Relaxed point defects in LaSe2 (P21/c)

Each is one defect in a periodic cell, named by the atoms that it adds and removes. Nearby atoms may have rearranged, and its site needn't be the most stable one. Unless it was free, the lattice is the bulk crystal's, which may come from another functional.

One La vacancy (La15Se32, charge -3), loosely relaxed in r2SCAN:
47
Lattice="-0.0095 8.5738 -8.5633 0.0095 8.5738 8.5633 8.6132 0 -8.5386" pbc="T T T"
Se 8.558 9.315 -16.066
Se 8.578 7.19 -13.83
Se 8.555 9.952 -11.859
Se 8.54 5.663 -11.85
La 6.242 7.631 -11.743
Se 5.511 5.404 -9.62
Se 5.477 9.685 -9.615
La 2.4 9.765 -9.516
Se 8.58 5.023 -7.559
Se 3.185 11.874 -7.609
Se 3.143 7.435 -7.511
La 6.198 7.412 -7.452
Se 8.58 13.651 -7.536
La 6.25 3.058 -7.445
La 6.228 11.642 -7.432
Se 5.483 5.328 -5.366
La 2.418 5.38 -5.355
La 2.351 13.665 -5.384
Se 5.427 1.018 -5.347
Se 5.488 9.622 -5.349
Se 0.006 11.371 -5.293
Se 5.426 13.881 -5.347
Se 8.608 5.647 -3.281
Se 3.178 3.238 -3.204
La 6.288 3.342 -3.196
Se 3.167 7.497 -3.179
La 6.228 7.642 -3.219
La 6.223 11.895 -3.198
Se 3.153 16.132 -3.189
Se 3.16 11.923 -3.099
La 2.396 9.757 -1.215
Se 5.534 5.413 -1.067
La 2.437 5.479 -1.104
Se 5.467 9.692 -1.083
La 2.408 14.076 -1.069
Se 0.028 3.496 -0.977
Se 0.027 7.799 -0.99
Se 8.603 7.863 -0.957
Se 0.012 12.099 -0.999
Se 0.005 9.33 0.956
La 6.245 7.37 1.106
Se 3.15 7.451 1.083
Se 3.15 11.744 1.076
La 2.382 9.523 3.191
Se 0.052 7.156 3.264
Se 0.066 11.505 3.275
Se 0.02 9.974 5.286

One Se vacancy (La16Se31, charge +2), loosely relaxed in r2SCAN:
47
Lattice="-0.0095 8.5738 -8.5633 0.0095 8.5738 8.5633 8.6132 0 -8.5386" pbc="T T T"
Se 8.575 5.748 -11.817
La 6.214 7.647 -11.759
La 2.418 9.711 -9.718
Se 5.476 5.425 -9.602
Se 5.453 9.68 -9.634
Se 8.59 13.613 -7.572
Se 8.602 5.077 -7.507
La 6.146 7.432 -7.485
Se 2.937 7.576 -7.493
Se 8.596 9.264 -7.541
Se 3.103 11.703 -7.482
La 6.135 3.215 -7.426
La 6.226 11.662 -7.441
Se 5.562 1.029 -5.426
La 2.364 5.23 -5.365
La 2.478 13.843 -5.383
Se 5.517 13.898 -5.361
Se 5.433 5.379 -5.34
La 2.428 9.608 -5.266
Se 5.451 9.631 -5.331
Se 0.047 7.156 -5.248
Se 0.009 11.665 -5.155
Se 0.009 10.016 -3.255
Se 3.138 3.221 -3.205
Se 3.118 7.553 -3.166
La 6.134 7.626 -3.227
Se 3.202 11.821 -3.162
Se 3.193 16.095 -3.245
La 6.187 3.308 -3.147
La 6.283 11.908 -3.148
La 2.381 5.447 -1.07
Se 5.447 5.363 -1.065
La 2.427 9.742 -1.058
La 2.426 14.012 -1.064
Se 0.022 7.789 -0.999
Se 5.594 9.666 -0.975
Se 0.025 12.044 -0.954
Se 0.014 3.403 -0.815
La 6.207 7.332 1.041
Se 3.188 7.44 1.066
Se 3.127 11.763 1.08
Se 0.029 7.245 3.178
La 2.425 9.537 3.181
Se 0.031 11.485 3.328
Se 0.011 9.892 5.236
Se 0.018 5.745 5.274
Se 0.022 7.504 7.12

One Se vacancy (La16Se31, charge -2), loosely relaxed in r2SCAN:
47
Lattice="-0.0095 8.5738 -8.5633 0.0095 8.5738 8.5633 8.6132 0 -8.5386" pbc="T T T"
Se 8.595 11.393 -14.064
Se 8.599 9.617 -12.25
La 6.253 7.513 -11.867
Se 8.608 7.383 -9.852
Se 5.607 9.658 -9.674
Se 5.434 5.377 -9.605
La 2.542 9.697 -9.631
Se 8.609 3.064 -9.191
Se 8.612 9.521 -7.561
La 6.397 7.444 -7.495
Se 3.234 7.569 -7.497
Se 3.307 11.732 -7.471
La 6.029 3.211 -7.434
La 6.55 11.808 -7.435
Se -0.004 7.68 -5.723
Se 5.313 1.065 -5.398
La 2.575 9.626 -5.357
La 2.254 5.409 -5.305
Se 5.426 5.355 -5.337
Se 5.629 9.643 -5.3
La 2.348 13.832 -5.341
Se 5.481 13.932 -5.329
Se 3.158 3.23 -3.187
La 6.313 3.23 -3.241
Se 8.616 5.386 -3.238
Se 3.18 7.515 -3.202
La 6.339 7.516 -3.151
Se 3.186 11.793 -3.208
Se 3.14 16.089 -3.223
Se 0.01 5.509 -3.053
La 6.347 11.827 -3.081
Se 0.014 12.03 -1.252
Se 5.495 5.375 -1.06
La 2.19 9.707 -1.123
La 2.287 14.062 -1.081
La 2.35 5.324 -1.047
Se 5.367 9.674 -0.993
Se 0.006 4.883 1.067
Se 3.02 7.447 1.071
La 6.085 7.505 1.053
Se 2.975 11.835 1.078
Se 0.015 14.389 1.081
La 2.103 9.625 3.233
Se 0.006 7.205 3.303
Se 0.014 11.902 3.469
Se 0.009 9.665 5.781
Se 0.017 7.897 7.646

One Se vacancy (La16Se31, charge -1, atomic moments summing to 0.7 μB), loosely relaxed in r2SCAN:
47
Lattice="-0.0095 8.5738 -8.5633 0.0095 8.5738 8.5633 8.6132 0 -8.5386" pbc="T T T"
Se 8.603 11.393 -14.067
Se 8.602 9.643 -12.233
La 6.229 7.516 -11.858
Se 8.604 7.358 -9.878
Se 5.619 9.659 -9.667
Se 5.444 5.367 -9.608
La 2.573 9.698 -9.642
Se 8.61 9.538 -7.554
La 6.402 7.451 -7.502
Se 3.246 7.57 -7.502
Se 3.312 11.734 -7.471
La 5.997 3.222 -7.428
La 6.541 11.81 -7.423
Se 0.001 7.692 -5.769
Se 5.313 1.063 -5.398
La 2.603 9.624 -5.35
La 2.287 5.398 -5.316
Se 5.429 5.354 -5.332
Se 5.636 9.636 -5.301
La 2.39 13.849 -5.345
Se 5.484 13.944 -5.328
Se 3.148 3.236 -3.183
La 6.265 3.221 -3.225
Se 8.618 5.371 -3.222
Se 3.173 7.508 -3.209
La 6.295 7.512 -3.164
Se 3.176 11.798 -3.212
Se 3.141 16.082 -3.217
Se 0.008 5.479 -3.07
La 6.299 11.814 -3.102
Se 0.011 12.063 -1.248
Se 5.492 5.377 -1.063
La 2.181 9.704 -1.125
La 2.337 14.047 -1.069
La 2.383 5.338 -1.044
Se 5.36 9.676 -0.995
Se 0.006 3.059 -0.6
La 6.053 7.5 1.045
Se 0.012 4.902 1.069
Se 3.014 7.457 1.069
Se 2.972 11.831 1.077
Se 0.017 14.389 1.09
La 2.105 9.62 3.23
Se 0.004 7.177 3.314
Se 0.013 11.907 3.495
Se 0.006 9.658 5.771
Se 0.014 7.91 7.623

One interstitial La atom (La17Se32, charge +3), loosely relaxed in r2SCAN:
49
Lattice="-0.0095 8.5738 -8.5633 0.0095 8.5738 8.5633 8.6132 0 -8.5386" pbc="T T T"
La 6.26 7.555 -11.766
La 2.417 9.554 -9.759
Se 5.543 5.389 -9.616
Se 5.441 9.651 -9.587
Se 0.089 8.99 -7.572
La 5.872 3.217 -7.51
Se 3.282 11.736 -7.471
Se 3.125 7.424 -7.447
La 6.117 7.498 -7.448
La 6.307 11.675 -7.445
Se 5.592 1.068 -5.376
Se 5.507 13.875 -5.355
La 2.401 5.229 -5.324
Se 5.476 5.323 -5.304
Se 0.036 7.149 -5.271
Se 5.399 9.61 -5.324
La 2.347 9.426 -5.194
La 2.51 13.962 -5.216
Se 0.097 11.678 -4.678
Se 0 5.6 -3.338
Se 3.144 3.168 -3.21
Se 3.123 7.461 -3.162
La 6.096 7.512 -3.179
La 6.222 11.821 -3.249
Se 3.235 16.067 -3.225
La 6.163 3.217 -3.11
Se 3.194 11.806 -3.132
Se 0.034 9.664 -2.906
Se 0.026 3.255 -1.518
La 2.361 5.476 -1.116
Se 0.022 7.873 -1.053
La 2.502 9.706 -1.056
Se 5.431 5.319 -1.045
Se 5.545 9.646 -1.047
Se 0.049 12.122 -0.953
La 2.501 13.992 -1.029
Se 0.009 9.45 0.944
Se 0.006 13.657 1.017
La 6.241 7.347 1.065
Se 3.195 7.477 1.086
Se 3.048 11.759 1.078
La 0.561 3.12 1.173
Se 0.011 5.818 1.274
La 2.576 9.574 3.171
Se 0.038 11.355 3.251
Se 0.028 7.549 3.368
Se 0.038 9.566 5.022
Se 0.041 5.707 5.467
Se 0.053 7.447 7.252

One interstitial La atom (La17Se32, charge +4, atomic moments summing to 0.7 μB), loosely relaxed in r2SCAN:
49
Lattice="-0.0095 8.5738 -8.5633 0.0095 8.5738 8.5633 8.6132 0 -8.5386" pbc="T T T"
La 6.244 7.537 -11.768
La 2.437 9.581 -9.75
Se 5.538 5.4 -9.633
Se 5.453 9.658 -9.599
La 5.691 3.247 -7.552
Se 0.148 8.935 -7.608
Se 3.147 7.414 -7.452
La 6.125 7.508 -7.457
Se 8.612 9.515 -7.504
Se 3.138 11.723 -7.459
La 6.217 11.695 -7.469
Se 8.591 13.611 -7.506
Se 5.644 1.099 -5.406
Se 5.511 13.862 -5.353
La 2.442 5.254 -5.318
Se 5.506 5.315 -5.323
Se 0.027 7.103 -5.267
Se 5.416 9.614 -5.328
La 2.406 9.426 -5.208
La 2.541 13.941 -5.226
Se 0.214 11.665 -4.584
Se 0.013 5.514 -3.369
Se 3.164 3.175 -3.227
Se 3.132 7.451 -3.153
La 6.1 7.515 -3.177
La 6.217 11.802 -3.239
Se 3.242 16.072 -3.23
La 6.184 3.227 -3.129
Se 3.223 11.794 -3.109
Se 0.047 9.614 -2.892
Se 0.082 3.31 -1.501
La 2.387 5.457 -1.089
Se 5.434 5.318 -1.047
Se 0.012 7.892 -1.031
Se 5.562 9.645 -1.041
La 2.505 9.689 -1.047
Se 0.025 12.122 -0.965
La 2.48 14.001 -1.05
La 6.244 7.349 1.065
Se 3.213 7.491 1.09
Se 2.942 11.765 1.077
La 0.364 3.099 1.245
Se 0.07 5.874 1.27
La 2.601 9.57 3.193
Se 0.035 11.353 3.184
Se 0.045 7.534 3.343
Se 0.042 9.604 5.022
Se 0.047 5.753 5.39
Se 0.077 7.453 7.287

One interstitial Se atom (La16Se33, charge +2), loosely relaxed in r2SCAN:
49
Lattice="-0.0095 8.5738 -8.5633 0.0095 8.5738 8.5633 8.6132 0 -8.5386" pbc="T T T"
Se 8.573 9.316 -16.108
Se 8.59 9.926 -11.864
Se 8.608 5.779 -11.839
La 6.131 7.631 -11.815
Se 5.472 5.392 -9.665
Se 8.565 12.189 -9.655
La 2.476 9.738 -9.619
Se 5.55 9.705 -9.596
Se 8.605 3.484 -9.43
Se 8.55 13.884 -7.701
Se 8.565 5.077 -7.556
La 6.14 7.372 -7.513
Se 3.127 7.478 -7.504
Se 2.949 11.768 -7.466
La 5.842 11.936 -7.546
La 6.222 3.117 -7.445
Se 5.421 1.069 -5.355
La 2.46 5.301 -5.382
Se 5.475 5.35 -5.354
Se 0.015 7.302 -5.449
La 2.407 9.567 -5.354
Se 5.52 9.689 -5.396
La 2.346 13.836 -5.33
Se 5.445 13.938 -5.309
Se -0.003 11.505 -5.24
Se 3.172 3.247 -3.166
La 6.211 3.326 -3.213
Se 8.595 5.709 -3.193
Se 3.151 7.534 -3.249
La 6.174 7.625 -3.247
Se 3.118 11.79 -3.181
Se 3.136 16.116 -3.187
La 6.148 11.839 -3.124
Se 0.028 7.49 -1.427
La 2.391 5.433 -1.082
Se 5.431 5.47 -1.125
La 2.416 9.674 -1.106
Se 5.437 9.66 -1.051
La 2.465 14.024 -1.096
Se 0.174 8.748 1.029
Se 3.162 7.407 1.092
La 6.144 7.467 1.079
Se 3.216 11.777 1.057
Se 0.002 11.12 1.328
Se 0.023 7.202 3.343
La 2.392 9.55 3.257
Se 0.123 11.696 3.771
Se 0.028 9.776 5.614
Se 0.014 7.861 7.486

One interstitial Se atom (La16Se33, charge +4), loosely relaxed in r2SCAN:
49
Lattice="-0.0095 8.5738 -8.5633 0.0095 8.5738 8.5633 8.6132 0 -8.5386" pbc="T T T"
Se 8.589 5.54 -11.867
La 6.202 7.533 -11.769
La 2.385 9.601 -9.752
Se 5.603 5.387 -9.603
Se 5.422 9.677 -9.583
Se 0.042 9.23 -7.62
La 5.993 3.212 -7.472
La 6.24 11.745 -7.457
Se 3.107 11.76 -7.473
Se 3.146 7.475 -7.447
La 6.174 7.546 -7.441
Se 8.613 13.772 -7.33
Se 5.569 1.047 -5.383
Se 5.385 9.654 -5.357
Se 5.419 13.892 -5.358
La 2.487 5.262 -5.314
Se 5.541 5.327 -5.302
Se -0.001 7.042 -5.314
La 2.34 9.505 -5.288
Se 8.604 7.548 -5.173
La 2.393 13.952 -5.211
Se 0.079 11.667 -4.949
La 6.185 11.819 -3.263
Se 3.132 3.176 -3.233
Se 3.125 7.491 -3.2
La 6.126 7.498 -3.195
Se 3.165 11.827 -3.169
Se 3.175 16.069 -3.207
La 6.15 3.195 -3.132
Se 0.011 9.656 -3.095
Se 0.012 14.04 -2.767
Se 0.127 3.289 -1.43
Se 8.617 7.452 -1.201
La 2.354 5.484 -1.101
Se 0.014 7.973 -1.101
La 2.533 9.737 -1.115
Se 5.582 9.67 -1.069
Se 5.409 5.322 -1.037
Se 0.032 12.142 -0.955
La 2.566 14.004 -0.978
Se 0.013 9.654 0.791
Se 0.454 3.151 1.043
La 6.168 7.395 1.059
Se 3.136 7.503 1.055
Se 3.092 11.775 1.073
Se 0.089 5.698 1.242
La 2.54 9.581 3.135
Se 0.012 11.443 3.144
Se 0.007 9.581 4.892

One interstitial Se atom (La16Se33, charge -2), loosely relaxed in r2SCAN:
49
Lattice="-0.0095 8.5738 -8.5633 0.0095 8.5738 8.5633 8.6132 0 -8.5386" pbc="T T T"
Se 8.519 7.041 -13.957
Se 8.529 11.605 -13.844
La 6.183 7.521 -11.858
Se 8.442 5.275 -11.734
Se 8.515 9.628 -11.647
Se 8.446 3.622 -9.965
Se 8.546 7.828 -9.885
Se 5.369 5.436 -9.695
Se 5.513 9.713 -9.639
La 2.466 9.802 -9.613
Se 8.544 0.983 -7.799
Se 8.432 5.545 -7.625
La 6.336 3.27 -7.511
Se 3.09 7.434 -7.51
La 6.229 7.481 -7.537
La 6.569 11.64 -7.381
Se 3.836 10.943 -6.759
Se 5.531 1.076 -5.396
La 2.418 5.269 -5.378
Se 5.347 13.903 -5.415
Se 5.488 5.381 -5.334
La 1.918 9.359 -5.318
Se 5.589 9.512 -5.281
Se 3.14 7.57 -3.291
Se 3.229 3.285 -3.219
La 6.232 7.542 -3.168
Se 2.994 11.818 -3.19
La 6.028 11.831 -3.234
Se 3.13 16.165 -3.216
La 6.361 3.333 -3.145
La 2.221 5.692 -1.268
Se 5.43 9.695 -1.089
La 2.326 14.059 -1.133
Se 5.434 5.391 -1.029
La 2.313 9.788 -1.022
Se 0.075 11.993 -0.874
Se 2.239 3.649 0.691
Se 3.148 7.546 1.013
La 6.237 7.442 1.063
Se 3.193 11.804 1.091
Se 0.046 13.775 1.052
Se 0.052 9.349 1.315
La 2.148 5.312 3.135
Se 0.044 7.639 3.159
La 2.496 9.627 3.21
Se 0.08 11.575 3.43
Se 0.018 9.952 5.214
Se 0.006 5.767 5.308
Se 0.01 7.857 7.436

One interstitial Se atom (La16Se33, charge +1, atomic moments summing to 0.7 μB), loosely relaxed in r2SCAN:
49
Lattice="-0.0095 8.5738 -8.5633 0.0095 8.5738 8.5633 8.6132 0 -8.5386" pbc="T T T"
Se 8.573 9.327 -16.129
Se 8.593 9.888 -11.872
La 6.135 7.628 -11.82
Se 5.452 5.399 -9.675
Se 5.536 9.694 -9.614
La 2.469 9.753 -9.627
Se 8.607 3.508 -9.485
Se 8.569 12.171 -9.541
Se 8.567 13.903 -7.665
Se 8.567 5.088 -7.605
La 5.99 11.889 -7.552
La 6.232 3.104 -7.455
La 6.142 7.354 -7.522
Se 3.13 7.487 -7.518
Se 3.025 11.782 -7.489
Se 0.015 7.314 -5.48
Se 5.413 1.069 -5.362
La 2.446 5.309 -5.399
Se 5.483 5.334 -5.361
La 2.41 9.57 -5.376
Se 5.519 9.684 -5.386
La 2.353 13.842 -5.362
Se -0.004 11.48 -5.265
Se 5.447 13.925 -5.327
Se -0.001 5.821 -3.406
Se 3.16 7.544 -3.263
Se 3.207 3.251 -3.171
La 6.266 3.332 -3.187
Se 8.587 5.702 -3.234
La 6.185 7.614 -3.248
Se 3.079 11.799 -3.193
Se 3.126 16.113 -3.205
La 6.1 11.835 -3.099
Se 0.036 7.563 -1.41
La 2.389 5.455 -1.113
Se 5.437 5.463 -1.121
La 2.357 9.706 -1.105
Se 5.411 9.654 -1.053
La 2.414 14.026 -1.103
Se 0.115 8.726 0.849
Se 3.214 11.792 1.039
Se 3.154 7.42 1.08
La 6.143 7.451 1.067
Se 0.046 10.962 1.772
La 2.342 9.569 3.24
Se 0.013 7.189 3.294
Se 0.101 11.86 3.988
Se 0.028 9.724 5.648
Se 0.012 7.821 7.479

One interstitial Se atom (La16Se33, charge +3, atomic moments summing to 0.7 μB), loosely relaxed in r2SCAN:
49
Lattice="-0.0095 8.5738 -8.5633 0.0095 8.5738 8.5633 8.6132 0 -8.5386" pbc="T T T"
Se 8.601 5.532 -11.855
La 6.188 7.515 -11.766
La 2.397 9.651 -9.694
Se 5.582 5.387 -9.593
Se 5.44 9.657 -9.617
Se 0.039 9.219 -7.619
La 5.889 3.188 -7.487
La 6.205 11.742 -7.459
Se 3.219 11.765 -7.476
Se 3.155 7.461 -7.446
La 6.188 7.548 -7.442
Se 8.614 13.806 -7.298
Se 5.566 1.039 -5.37
La 2.479 5.263 -5.288
Se 5.539 5.324 -5.318
Se 0.007 7.053 -5.315
La 2.372 9.548 -5.337
Se 5.418 9.63 -5.33
Se 5.446 13.915 -5.344
Se 8.615 7.539 -5.162
La 2.422 13.91 -5.246
Se 0.104 11.677 -4.932
La 6.216 11.824 -3.26
Se 3.158 3.163 -3.234
Se 3.124 7.492 -3.201
La 6.123 7.479 -3.194
Se 3.183 11.82 -3.162
Se 3.173 16.081 -3.208
La 6.187 3.194 -3.136
Se 0.018 9.63 -3.105
Se 0.017 14.048 -2.775
Se 0.125 3.301 -1.449
La 2.383 5.434 -1.068
Se 0.017 7.948 -1.121
La 2.514 9.727 -1.128
Se 5.561 9.662 -1.09
Se 5.43 5.339 -1.045
Se 0.025 12.157 -0.974
La 2.541 14.021 -0.998
Se 0.009 9.635 0.77
Se 0.216 3.196 1.062
La 6.204 7.407 1.053
Se 3.162 7.499 1.051
Se 3.004 11.781 1.068
Se 0.109 5.745 1.242
La 2.528 9.568 3.137
Se 0.009 11.428 3.159
Se 0.011 9.571 4.915
Se 0.014 7.477 7.348

One interstitial Se atom (La16Se33, charge -1, atomic moments summing to 0.7 μB), loosely relaxed in r2SCAN:
49
Lattice="-0.0095 8.5738 -8.5633 0.0095 8.5738 8.5633 8.6132 0 -8.5386" pbc="T T T"
Se 8.517 7.05 -13.926
Se 8.518 11.567 -13.947
Se 8.481 5.373 -11.841
La 6.184 7.535 -11.817
Se 8.515 9.629 -11.526
Se 8.469 3.687 -9.863
Se 5.393 5.444 -9.674
Se 8.553 7.8 -9.705
Se 5.497 9.735 -9.642
La 2.453 9.807 -9.598
Se 8.518 1.013 -7.685
Se 8.457 5.564 -7.724
La 6.276 3.261 -7.519
Se 3.067 7.457 -7.476
La 6.178 7.519 -7.497
La 6.55 11.685 -7.448
Se 3.865 10.947 -6.683
Se 5.493 1.063 -5.38
La 2.381 5.229 -5.414
Se 5.459 5.38 -5.364
La 2.254 13.775 -5.449
Se 5.392 13.92 -5.421
La 1.921 9.371 -5.255
Se 5.627 9.518 -5.264
Se 3.145 7.58 -3.286
Se 3.19 3.258 -3.229
La 6.295 3.298 -3.225
Se 8.615 9.866 -3.199
Se 3.027 11.818 -3.162
La 6.09 11.848 -3.235
Se 3.14 16.146 -3.224
La 6.229 7.543 -3.141
La 2.294 5.677 -1.296
Se 5.447 5.387 -1.064
Se 8.62 7.968 -1.067
Se 5.425 9.725 -1.079
La 2.391 14.11 -1.137
La 2.333 9.821 -0.999
Se 0.059 12.171 -1.018
Se 2.306 3.629 0.653
Se 0.021 13.823 0.906
Se 3.124 7.523 1.027
La 6.203 7.463 1.061
Se 3.179 11.81 1.069
Se 0.031 9.471 1.191
La 2.44 9.562 3.21
Se 0.02 7.315 3.292
Se 0.053 11.467 3.362
Se 0.008 5.689 5.222

La in place of one Se atom (La17Se31, charge +1), relaxed in r2SCAN:
48
Lattice="-0.0095 8.5738 -8.5633 0.0095 8.5738 8.5633 8.6132 0 -8.5386" pbc="T T T"
Se 8.552 7.441 -14.386
La 6.379 7.601 -11.954
La 2.678 9.72 -9.783
Se 5.415 5.517 -9.685
Se 5.654 9.658 -9.712
Se 8.541 13.815 -7.738
La 5.64 3.567 -7.509
La 6.29 7.476 -7.498
Se 3.136 7.597 -7.499
Se 3.208 11.627 -7.461
La 8.006 1.146 -7.362
Se 8.566 4.913 -7.432
La 6.427 11.588 -7.418
Se 5.507 1.131 -5.561
La 2.174 5.366 -5.306
Se 5.368 5.447 -5.304
Se 5.648 9.599 -5.261
La 2.409 13.762 -5.339
Se 5.508 13.797 -5.306
La 2.693 9.543 -5.186
Se 0.22 11.381 -5.171
Se 3.202 3.24 -3.278
La 6.32 3.264 -3.252
Se 8.597 5.532 -3.348
Se 0.106 9.76 -3.264
Se 3.248 16.108 -3.344
Se 3.229 7.499 -3.109
La 6.359 7.584 -3.135
Se 3.245 11.798 -3.096
La 6.361 11.884 -3.06
Se 0.026 5.649 -3.002
Se 0.021 7.493 -1.201
La 2.306 14.154 -1.158
Se 5.441 5.252 -1.146
Se 0.009 12.116 -1.052
La 2.34 5.331 -1.048
La 2.313 9.697 -1.047
Se 5.531 9.674 -0.84
Se 0.027 3.238 -0.729
La 5.931 7.052 1.018
Se 0.018 9.337 0.973
Se 3.016 7.376 1.088
Se 2.835 11.851 1.08
Se 0.018 7.13 3.232
La 2.222 9.563 3.182
Se 0.017 11.667 3.491
Se 0.082 9.839 5.464
Se 0.16 7.999 7.473

La in place of one Se atom (La17Se31, charge +3), loosely relaxed in r2SCAN:
48
Lattice="-0.0095 8.5738 -8.5633 0.0095 8.5738 8.5633 8.6132 0 -8.5386" pbc="T T T"
Se 8.579 5.748 -11.907
La 6.228 7.614 -11.825
La 2.695 9.635 -9.909
Se 5.361 5.533 -9.691
Se 5.595 9.654 -9.685
Se 8.548 3.659 -9.635
La 8.444 1.598 -7.632
Se 8.602 9.314 -7.559
Se 8.522 13.607 -7.597
La 5.638 3.506 -7.517
Se 8.448 5.039 -7.545
Se 2.9 11.497 -7.532
La 6.244 11.607 -7.481
La 6.193 7.45 -7.439
Se 3.057 7.554 -7.436
Se 5.684 1.093 -5.595
Se 0.028 7.189 -5.364
La 2.342 13.688 -5.363
Se 5.418 13.781 -5.391
La 2.336 5.26 -5.341
Se 5.413 5.412 -5.294
Se 5.589 9.603 -5.278
La 2.654 9.464 -5.095
Se 0.216 11.278 -5.053
Se 3.224 3.203 -3.299
Se 8.599 5.545 -3.323
Se 3.188 16.052 -3.347
La 6.325 3.3 -3.227
La 6.241 11.897 -3.195
La 6.41 7.619 -3.089
Se 0.079 9.745 -3.104
Se 3.209 11.784 -3.088
Se 3.298 7.484 -3.043
Se 5.458 5.272 -1.056
La 2.418 5.416 -1.067
La 2.258 14.125 -1.113
Se 0.034 7.795 -0.981
La 2.424 9.715 -1.021
Se 0.002 12.071 -0.99
Se 5.657 9.748 -0.859
La 6.109 7.183 1.065
Se 3.121 7.373 1.082
Se 2.862 11.809 1.073
La 2.356 9.479 3.135
Se 0.018 7.083 3.26
Se 0.033 11.426 3.286
Se 0.049 9.947 5.281
Se 0.117 7.925 7.724

La in place of one Se atom (La17Se31, charge +5), loosely relaxed in r2SCAN:
48
Lattice="-0.0095 8.5738 -8.5633 0.0095 8.5738 8.5633 8.6132 0 -8.5386" pbc="T T T"
La 8.536 9.519 -15.867
Se 8.554 6.968 -13.834
Se 8.519 5.688 -11.805
La 6.176 7.623 -11.767
La 2.617 9.725 -9.866
Se 5.554 9.688 -9.671
Se 5.386 5.548 -9.608
Se 8.552 3.366 -9.294
Se 8.511 13.602 -7.566
La 5.844 3.452 -7.505
Se 8.549 5.063 -7.454
La 6.185 7.5 -7.464
Se 8.6 9.346 -7.531
Se 3.015 11.592 -7.474
La 6.221 11.625 -7.464
Se 2.819 7.74 -7.393
Se 5.758 1.02 -5.605
La 2.452 13.792 -5.358
La 2.415 5.297 -5.34
Se 5.428 5.455 -5.33
Se 5.455 13.797 -5.337
Se 5.648 9.617 -5.247
La 2.789 9.67 -5.057
Se 0.132 11.529 -5.093
Se 8.613 5.568 -3.421
Se 3.191 3.237 -3.303
Se 0.084 9.864 -3.285
Se 3.18 16.118 -3.322
La 6.226 3.291 -3.209
Se 3.173 7.517 -3.083
La 6.23 7.58 -3.092
La 6.244 11.896 -3.105
Se 3.219 11.871 -3.049
Se 5.397 5.26 -1.09
La 2.343 5.414 -1.059
La 2.308 14.152 -1.072
Se 0.011 7.827 -0.986
La 2.396 9.77 -1.011
Se 0.003 12.144 -1.039
Se 5.614 9.677 -0.852
La 5.912 7.138 1.03
Se 3.029 7.403 1.078
Se 2.982 11.844 1.078
La 2.442 9.571 3.129
Se 0.01 7.166 3.314
Se 0.033 11.477 3.314
Se 0.052 9.912 5.205
Se 0.059 7.862 7.447

La in place of one Se atom (La17Se31, charge -1), loosely relaxed in r2SCAN:
48
Lattice="-0.0095 8.5738 -8.5633 0.0095 8.5738 8.5633 8.6132 0 -8.5386" pbc="T T T"
Se 8.601 9.287 -15.998
La 6.17 7.606 -11.873
Se 5.511 5.371 -9.641
La 2.396 9.642 -9.587
Se 5.468 9.645 -9.627
Se 8.593 9.531 -7.833
La 6.294 7.291 -7.668
La 6.104 11.897 -7.601
Se 8.61 5.025 -7.506
Se 3.223 7.505 -7.492
La 6.204 3.076 -7.358
Se 3.124 11.737 -7.431
Se -0.003 7.524 -5.643
La 2.416 5.414 -5.379
Se 8.553 7.154 -5.439
Se 5.39 1.06 -5.338
Se 5.477 5.301 -5.33
La 2.344 9.648 -5.341
La 7.44 9.648 -5.342
La 2.411 13.914 -5.31
Se 5.478 13.95 -5.342
Se 0.018 11.755 -4.998
Se 3.046 3.246 -3.185
La 6.097 3.219 -3.163
Se 0 5.728 -3.218
Se 3.161 7.555 -3.248
Se 0.015 9.985 -3.222
Se 3.244 11.792 -3.199
Se 3.119 16.109 -3.226
La 6.146 7.365 -3.087
La 6.317 11.983 -3.007
Se 8.61 9.726 -2.854
Se 0.032 14.114 -2.915
Se 0.007 7.503 -1.419
Se 0.023 15.807 -1.262
La 2.311 5.386 -1.061
Se 5.353 5.354 -1.054
La 2.43 9.703 -1.103
La 2.536 13.942 -1.057
Se 5.495 9.628 -1.031
Se 0.009 12.071 -0.852
Se 0 3.282 -0.751
Se 0.007 13.756 0.799
La 6.112 7.448 1.063
Se 3.045 7.505 1.066
Se 3.152 11.771 1.1
La 2.329 9.677 3.226
Se 0.013 12.131 3.299

La in place of one Se atom (La17Se31, charge +4, atomic moments summing to 0.7 μB), loosely relaxed in r2SCAN:
48
Lattice="-0.0095 8.5738 -8.5633 0.0095 8.5738 8.5633 8.6132 0 -8.5386" pbc="T T T"
La 8.505 9.555 -15.893
Se 8.578 7.022 -13.836
Se 8.524 5.715 -11.808
La 6.191 7.637 -11.769
La 2.614 9.734 -9.867
Se 5.556 9.691 -9.669
Se 5.38 5.551 -9.615
Se 8.554 3.365 -9.315
Se 8.51 13.64 -7.591
La 5.83 3.463 -7.511
Se 8.549 5.063 -7.452
La 6.192 7.491 -7.454
Se 8.595 9.352 -7.545
Se 3.024 11.597 -7.478
La 6.24 11.634 -7.467
Se 2.839 7.728 -7.402
Se 5.733 1.03 -5.599
La 2.386 5.281 -5.344
Se 5.418 5.449 -5.33
Se 5.641 9.618 -5.256
La 2.419 13.771 -5.347
Se 5.447 13.802 -5.336
Se 0.165 11.451 -5.124
La 2.76 9.637 -5.048
Se 8.599 5.567 -3.378
Se 3.199 3.233 -3.305
Se 3.177 16.119 -3.321
La 6.268 3.305 -3.215
Se 0.07 9.855 -3.233
Se 3.197 7.507 -3.069
La 6.283 7.593 -3.101
La 6.27 11.906 -3.12
Se 3.226 11.861 -3.049
Se 5.401 5.27 -1.09
La 2.338 5.411 -1.055
La 2.284 14.159 -1.085
Se 0.013 7.813 -0.968
La 2.39 9.766 -1.015
Se 0.002 12.13 -1.019
Se 5.617 9.679 -0.851
La 5.919 7.137 1.04
Se 3.028 7.397 1.082
Se 2.964 11.837 1.076
La 2.394 9.551 3.137
Se 0.007 7.12 3.268
Se 0.035 11.475 3.308
Se 0.052 9.922 5.242
Se 0.079 7.891 7.463
